Relaxed surfaces of Ti2VIn (P4/mmm)

Miller indices refer to the conventional cell with roughly a = 3.2 Å, c = 6.5 Å. A slab's termination, or an adsorbate's site, needn't be the most stable one. Unless it was free, the lattice is the bulk crystal's, which may come from another functional.

A (102) slab (10 In, 20 Ti and 10 V atoms), relaxed in r2SCAN+rVV10:
40
Lattice="3.2833 0 0 0 18.3147 0 0 0 24.1457" pbc="T T F"
Ti 0 5.63 7.365
In 1.642 8.012 7.397
Ti 0 14.787 7.365
In 1.642 17.169 7.397
V 1.642 3.51 7.624
V 1.642 12.667 7.624
Ti 0 1.283 7.714
Ti 0 10.44 7.714
Ti 0 3.365 9.65
Ti 0 12.522 9.65
V 1.642 1.145 9.772
In 1.642 5.791 9.761
V 1.642 10.303 9.772
In 1.642 14.949 9.761
Ti 0 8.198 9.919
Ti 0 17.356 9.919
Ti 0 0.965 11.946
Ti 0 10.122 11.946
In 1.642 3.401 12.073
V 1.642 7.98 12.073
In 1.642 12.559 12.073
V 1.642 17.137 12.073
Ti 0 5.838 12.2
Ti 0 14.995 12.2
Ti 0 7.762 14.227
Ti 0 16.919 14.227
In 1.642 1.012 14.385
V 1.642 5.658 14.374
In 1.642 10.169 14.385
V 1.642 14.815 14.374
Ti 0 3.438 14.496
Ti 0 12.595 14.496
Ti 0 5.52 16.432
Ti 0 14.678 16.432
V 1.642 3.293 16.522
V 1.642 12.45 16.522
In 1.642 7.948 16.749
In 1.642 17.106 16.749
Ti 0 1.173 16.781
Ti 0 10.33 16.781
